Relaxed structures from a DFT study of Mn at the Σ5 (310)[001] symmetric tilt grain boundary in fcc Ir

They can include metastable forms and reference structures, such as a clean host or a free molecule. Learned potentials proposed many of the starting structures, and made any amorphous part.

A slab (Ir176Mn, net moment 4.3 μB), relaxed in r2SCAN with the first 24 atoms held:
177
Lattice="7.69 6.0794 0 -7.69 6.0794 0 0 0 39.18" pbc="T T F"
Ir -0.961 1.838 17.777
Ir -4.806 7.916 17.777
Ir -0.96 7.917 17.777
Ir 2.884 7.917 17.777
Ir -2.883 3.642 18.5
Ir 0.962 3.641 18.5
Ir -2.883 9.721 18.5
Ir 0.962 9.721 18.5
Ir -4.806 5.579 18.999
Ir -0.961 5.579 18.999
Ir 2.884 5.579 18.999
Ir 6.73 5.579 18.999
Ir -0.961 2.539 20.18
Ir 2.884 2.539 20.18
Ir -0.96 8.618 20.18
Ir 2.884 8.618 20.18
Ir -6.728 6.681 20.678
Ir -2.883 6.681 20.678
Ir 0.962 6.681 20.678
Ir 4.807 6.681 20.678
Ir -4.806 4.878 21.401
Ir -0.961 4.878 21.401
Ir 2.884 4.877 21.401
Ir -0.96 10.957 21.401
Ir -2.887 3.672 6.489
Ir 0.958 3.672 6.489
Ir -2.887 9.751 6.489
Ir 0.958 9.751 6.489
Ir -4.809 5.445 7.029
Ir -0.964 5.445 7.029
Ir 2.881 5.445 7.029
Ir 6.726 5.445 7.029
Ir 0.959 1.214 7.559
Ir -2.886 7.293 7.559
Ir 0.959 7.293 7.559
Ir 4.804 7.293 7.558
Ir -0.964 3.026 8.088
Ir 2.881 3.026 8.088
Ir -0.964 9.105 8.088
Ir 2.881 9.105 8.088
Ir -2.885 4.899 8.759
Ir 0.96 4.899 8.759
Ir 4.805 4.899 8.759
Ir 0.96 10.979 8.759
Ir -4.807 6.736 9.355
Ir -0.962 6.736 9.355
Ir 2.883 6.736 9.355
Ir 6.728 6.736 9.355
Ir -2.884 2.439 9.96
Ir 0.961 2.439 9.96
Ir -2.884 8.519 9.96
Ir 0.961 8.519 9.96
Ir -4.807 4.262 10.563
Ir -0.962 4.262 10.563
Ir 2.883 4.262 10.563
Ir -0.962 10.341 10.563
Ir -6.73 6.092 11.166
Ir -2.885 6.092 11.166
Ir 0.96 6.092 11.166
Ir 4.805 6.092 11.166
Ir -0.963 1.833 11.796
Ir -4.808 7.913 11.796
Ir -0.962 7.913 11.796
Ir 2.882 7.912 11.796
Ir -2.885 3.655 12.393
Ir 0.96 3.655 12.393
Ir -2.885 9.735 12.393
Ir 0.96 9.735 12.393
Ir -4.806 5.466 12.983
Ir -0.961 5.466 12.983
Ir 2.884 5.466 12.983
Ir 6.729 5.466 12.983
Ir 0.961 1.23 13.616
Ir -2.884 7.309 13.616
Ir 0.961 7.309 13.616
Ir 4.805 7.309 13.616
Ir -0.962 3.044 14.23
Ir 2.883 3.044 14.23
Ir -0.962 9.123 14.23
Ir 2.883 9.123 14.23
Ir -2.885 4.872 14.826
Ir 0.96 4.872 14.826
Ir 4.805 4.872 14.826
Ir 0.96 10.951 14.826
Ir -4.806 6.686 15.397
Ir -0.961 6.686 15.398
Ir 2.884 6.686 15.398
Ir 6.729 6.685 15.398
Ir -2.884 2.422 16.051
Ir 0.961 2.422 16.051
Ir -2.884 8.502 16.051
Ir 0.961 8.502 16.051
Ir -4.805 4.273 16.672
Ir -0.961 4.273 16.672
Ir 2.885 4.273 16.672
Ir -0.961 10.352 16.672
Ir -6.728 6.066 17.275
Ir -2.884 6.066 17.275
Ir 0.961 6.066 17.275
Ir 4.806 6.066 17.275
Ir -2.884 3.026 21.904
Ir 0.961 3.026 21.904
Ir -2.883 9.106 21.904
Ir 0.962 9.105 21.904
Ir -0.961 1.233 22.506
Ir -4.806 7.312 22.506
Ir -0.961 7.312 22.507
Ir 2.885 7.312 22.507
Ir -6.729 5.462 23.128
Ir -2.885 5.461 23.127
Ir 0.961 5.461 23.126
Ir 4.808 5.462 23.126
Ir -0.962 3.645 23.781
Ir 2.884 3.645 23.781
Ir -0.961 9.725 23.78
Ir 2.883 9.725 23.78
Ir 0.96 1.832 24.353
Ir -2.885 7.911 24.352
Ir 0.96 7.911 24.353
Ir 4.806 7.911 24.352
Ir -4.808 6.083 24.949
Ir -0.963 6.082 24.947
Ir 2.884 6.083 24.947
Ir 6.73 6.083 24.948
Ir -2.885 4.267 25.563
Ir 0.961 4.267 25.565
Ir 4.806 4.268 25.563
Ir 0.961 10.348 25.564
Ir -0.96 2.425 26.197
Ir 2.882 2.425 26.197
Ir -0.964 8.506 26.193
Ir 2.887 8.506 26.193
Ir -6.73 6.694 26.787
Ir -2.887 6.693 26.785
Ir 0.961 6.698 26.777
Ir 4.807 6.693 26.785
Ir -4.807 4.873 27.384
Ir -0.962 4.87 27.378
Ir 2.882 4.87 27.378
Ir -0.963 10.953 27.384
Ir -2.883 3.05 28.013
Ir 0.96 3.05 28.021
Ir -2.887 9.129 28.012
Ir 0.96 9.134 28.009
Ir -0.963 1.221 28.624
Ir -4.806 7.301 28.623
Ir -0.957 7.299 28.606
Ir 2.878 7.298 28.606
Ir -6.729 5.481 29.223
Ir -2.88 5.476 29.215
Ir 0.961 5.479 29.204
Ir 4.802 5.476 29.216
Ir -0.961 3.693 29.83
Ir 2.881 3.693 29.829
Ir -0.961 9.774 29.822
Ir 2.882 9.774 29.822
Ir 0.96 1.858 30.431
Ir -2.871 7.936 30.415
Ir 0.96 7.931 30.405
Ir 4.79 7.936 30.416
Ir -4.803 6.06 31.098
Ir -0.963 6.069 31.084
Ir 2.88 6.07 31.084
Ir 6.72 6.06 31.098
Ir -2.891 4.252 31.619
Ir 4.809 4.252 31.619
Ir 0.959 10.317 31.618
Ir 0.96 4.276 31.651
Ir -0.959 8.482 32.146
Ir 2.875 8.482 32.147
Ir -0.979 2.402 32.169
Ir 2.897 2.403 32.17
Ir -6.731 6.675 32.699
Ir -2.873 6.702 32.692
Ir 0.958 6.717 32.695
Ir 4.79 6.702 32.692
Mn 0.958 2.944 33.844
